Relaxed surfaces of AuZr6Tc5 (P-3m1)

Miller indices refer to the conventional cell with roughly a = 4.7 Å, c = 11.4 Å. A slab's termination, or an adsorbate's site, needn't be the most stable one. Unless it was free, the lattice is the bulk crystal's, which may come from another functional.

A (0001) slab (2 Au, 10 Tc and 12 Zr atoms), relaxed in r2SCAN:
24
Lattice="4.681 0 0 0 8.1078 0 0 0 26.3425" pbc="T T F"
Au 0 8.102 7.746
Zr 0 2.787 8.597
Zr 2.341 6.669 8.607
Tc 2.341 1.378 9.401
Tc 0 5.378 9.483
Zr 0 0.022 10.44
Zr 2.341 4.032 10.366
Tc 0 2.695 11.249
Tc 2.341 6.77 11.25
Zr 2.341 1.366 12.221
Zr 0 5.389 12.232
Tc 0 0.004 13.189
Tc 2.341 4.049 13.154
Zr 0 2.688 14.121
Zr 2.341 6.772 14.111
Tc 2.341 1.359 15.094
Tc 0 5.392 15.092
Zr 2.341 4.032 15.903
Zr 0 0.022 15.977
Tc 0 2.676 16.941
Tc 2.341 6.784 16.86
Zr 2.341 1.267 17.746
Zr 0 5.493 17.735
Au 2.341 4.059 18.596

A (0001) slab (1 Au, 5 Tc and 6 Zr atoms), relaxed in r2SCAN with the first 5 atoms held:
12
Lattice="4.681 0 0 -2.3405 4.0539 0 0 0 25.2978" pbc="T T F"
Zr 0 0 10.435
Tc 0 2.703 11.271
Zr 2.341 1.351 12.232
Tc 0 0 13.171
Zr 0 2.703 14.111
Au 0 0 7.706
Zr 0 2.703 8.564
Tc 2.341 1.351 9.386
Tc 2.341 1.351 15.081
Zr 0 0 15.961
Tc 0 2.703 16.833
Zr 2.341 1.351 17.673

A (11-20) slab (5 Au, 25 Tc and 30 Zr atoms), relaxed in r2SCAN:
60
Lattice="8.1078 0 0 0 11.3425 0 0 0 24.3621" pbc="T T F"
Au 0 0 7.511
Zr 2.772 1.134 7.469
Zr 0.028 2.962 7.546
Zr 8.08 8.38 7.546
Zr 5.336 10.208 7.469
Tc 5.456 1.913 7.648
Tc 2.666 3.791 7.613
Zr 5.405 4.692 7.569
Tc 0 5.671 7.624
Zr 2.702 6.651 7.569
Tc 5.442 7.551 7.613
Tc 2.652 9.43 7.648
Au 4.054 0 9.833
Zr 6.765 1.024 9.778
Tc 1.401 1.883 9.798
Tc 6.781 3.792 9.836
Tc 4.054 5.671 9.842
Tc 1.327 7.55 9.836
Tc 6.707 9.46 9.798
Zr 1.343 10.319 9.778
Zr 4.083 2.899 9.867
Zr 1.367 4.73 9.865
Zr 6.74 6.612 9.865
Zr 4.025 8.443 9.867
Au 0 0 12.181
Zr 2.703 1.024 12.181
Tc 5.434 1.863 12.181
Zr 0.001 2.92 12.181
Tc 2.711 3.758 12.181
Zr 5.405 4.734 12.181
Tc 0 5.671 12.181
Zr 2.702 6.609 12.181
Tc 5.397 7.584 12.181
Zr 8.107 8.422 12.181
Tc 2.674 9.479 12.181
Zr 5.405 10.318 12.181
Au 4.054 0 14.529
Zr 4.083 2.899 14.495
Tc 6.781 3.792 14.526
Zr 1.367 4.73 14.497
Tc 4.054 5.671 14.52
Zr 6.74 6.612 14.497
Tc 1.327 7.55 14.526
Zr 4.025 8.443 14.495
Zr 6.765 1.024 14.584
Tc 1.401 1.883 14.564
Tc 6.707 9.46 14.564
Zr 1.343 10.319 14.584
Tc 5.456 1.913 16.714
Tc 2.666 3.791 16.749
Tc 0 5.671 16.738
Tc 5.442 7.551 16.749
Tc 2.652 9.43 16.714
Zr 0.028 2.962 16.817
Zr 5.405 4.692 16.793
Zr 2.702 6.651 16.793
Zr 8.08 8.38 16.817
Au 0 0 16.852
Zr 2.772 1.134 16.893
Zr 5.336 10.208 16.893

A (01-14) slab (5 Au, 25 Tc and 30 Zr atoms), relaxed in r2SCAN:
60
Lattice="4.681 0 0 0 19.7888 0 0 0 24.458" pbc="T T F"
Zr 2.341 1.716 7.524
Zr 2.341 5.053 7.503
Zr 2.341 8.284 7.636
Au 0 19.778 7.608
Tc 0 3.324 7.74
Tc 0 6.653 7.69
Tc 0 9.953 7.692
Zr 2.341 11.578 7.678
Tc 0 13.219 7.714
Zr 2.341 14.819 7.68
Tc 0 16.429 7.714
Zr 2.341 18.002 7.671
Tc 2.341 0.057 9.791
Zr 0 5.012 9.825
Zr 0 8.311 9.835
Zr 0 1.655 9.913
Au 2.341 3.34 9.905
Tc 2.341 6.604 9.883
Tc 2.341 9.918 9.907
Zr 0 11.574 9.937
Tc 2.341 13.213 9.919
Zr 0 14.865 9.945
Tc 2.341 16.526 9.887
Zr 0 18.129 9.958
Zr 2.341 8.343 12.142
Tc 0 0.056 12.182
Tc 0 3.371 12.203
Au 0 6.644 12.229
Zr 2.341 11.646 12.191
Zr 2.341 14.884 12.236
Tc 0 16.538 12.229
Zr 2.341 18.192 12.222
Zr 2.341 1.642 12.267
Zr 2.341 4.944 12.316
Tc 0 9.917 12.256
Tc 0 13.231 12.276
Tc 2.341 0.074 14.539
Zr 0 1.714 14.521
Zr 0 11.632 14.545
Zr 0 14.947 14.5
Zr 0 18.211 14.514
Tc 2.341 3.37 14.551
Zr 0 4.976 14.623
Tc 2.341 6.684 14.575
Zr 0 8.276 14.633
Au 2.341 9.947 14.553
Tc 2.341 16.551 14.571
Tc 2.341 13.23 14.667
Tc 0 0.069 16.744
Tc 0 9.963 16.718
Tc 0 16.647 16.745
Zr 2.341 1.709 16.78
Tc 0 3.335 16.766
Zr 2.341 5.004 16.822
Tc 0 6.635 16.768
Zr 2.341 15.075 16.787
Zr 2.341 18.257 16.778
Zr 2.341 11.571 16.934
Au 0 13.298 16.85
Zr 2.341 8.234 16.955

A (01-13) slab (8 Au, 40 Tc and 48 Zr atoms), relaxed in r2SCAN:
96
Lattice="9.3621 0 0 -2.3405 16.6301 0 0 0 26.0598" pbc="T T F"
Tc 0.005 4.767 7.672
Zr 2.606 5.47 7.956
Zr 6.762 5.467 7.959
Tc 0.002 7.016 8.107
Tc 4.681 7.193 8.219
Zr 2.352 8.723 8.285
Zr 7.01 8.722 8.286
Tc 0.001 10.19 8.527
Tc 4.68 10.32 8.541
Zr 2.327 11.872 8.686
Zr 7.035 11.871 8.686
Au 4.678 13.624 8.858
Au 0.003 13.652 8.862
Zr 2.337 15.401 9.024
Zr 7.025 15.396 9.008
Tc 7.033 0.329 9.449
Zr 0 2.063 9.406
Zr 4.683 2.142 9.417
Tc 2.335 0.331 9.451
Tc 2.338 3.638 9.85
Tc 7.025 3.635 9.851
Zr 4.681 5.207 10.239
Zr 0.002 5.214 10.254
Tc 2.353 6.834 10.334
Tc 7.01 6.833 10.332
Zr 0.001 8.446 10.57
Zr 4.681 8.471 10.579
Tc 2.338 10.119 10.701
Tc 7.024 10.117 10.7
Zr 0 11.686 10.974
Zr 4.681 11.7 10.967
Tc 2.337 13.424 11.021
Tc 7.024 13.417 11.022
Zr -0.002 15.008 11.338
Zr 4.684 15.01 11.332
Au 0.007 0.056 11.592
Au 4.675 0.07 11.581
Zr 2.338 1.693 11.787
Zr 7.025 1.683 11.79
Tc -0.001 3.213 12.138
Tc 4.682 3.214 12.127
Zr 2.343 4.937 12.415
Zr 7.021 4.94 12.408
Tc 0.001 6.512 12.689
Tc 4.681 6.506 12.68
Zr 2.339 8.157 12.84
Zr 7.023 8.158 12.839
Tc 0 9.798 13.026
Tc 4.681 9.797 13.034
Zr 2.342 11.438 13.22
Zr 7.02 11.437 13.221
Tc 0 13.089 13.38
Tc 4.68 13.082 13.371
Zr 2.338 14.658 13.645
Zr 7.022 14.655 13.651
Tc -0.001 16.381 13.933
Tc 4.682 16.382 13.922
Zr -0.003 1.282 14.27
Zr 4.683 1.271 14.273
Au 2.346 2.895 14.479
Au 7.014 2.909 14.468
Zr -0.003 4.584 14.728
Zr 4.683 4.586 14.722
Tc 2.344 6.171 15.039
Tc 7.019 6.178 15.038
Zr 0 7.894 15.093
Zr 4.681 7.909 15.086
Tc 2.343 9.476 15.359
Tc 7.019 9.477 15.36
Zr 0 11.123 15.481
Zr 4.68 11.149 15.49
Tc 2.328 12.761 15.726
Tc 7.033 12.761 15.728
Zr 0 14.387 15.82
Zr 4.679 14.381 15.806
Tc 2.343 15.957 16.21
Tc 7.018 15.959 16.209
Zr 2.339 0.823 16.643
Tc -0.011 2.636 16.61
Tc 4.687 2.634 16.609
Zr 7.022 0.901 16.654
Zr 2.344 4.193 17.036
Zr 7.018 4.198 17.052
Au 4.678 5.942 17.197
Au 0.003 5.97 17.202
Zr 2.355 7.723 17.374
Zr 7.008 7.724 17.374
Tc 0.001 9.274 17.519
Tc 4.68 9.404 17.533
Zr 2.329 10.872 17.775
Zr 7.033 10.872 17.774
Tc 0 12.401 17.841
Tc 4.68 12.579 17.953
Zr 2.075 14.125 18.104
Zr 7.281 14.128 18.101
Tc 4.676 14.828 18.388
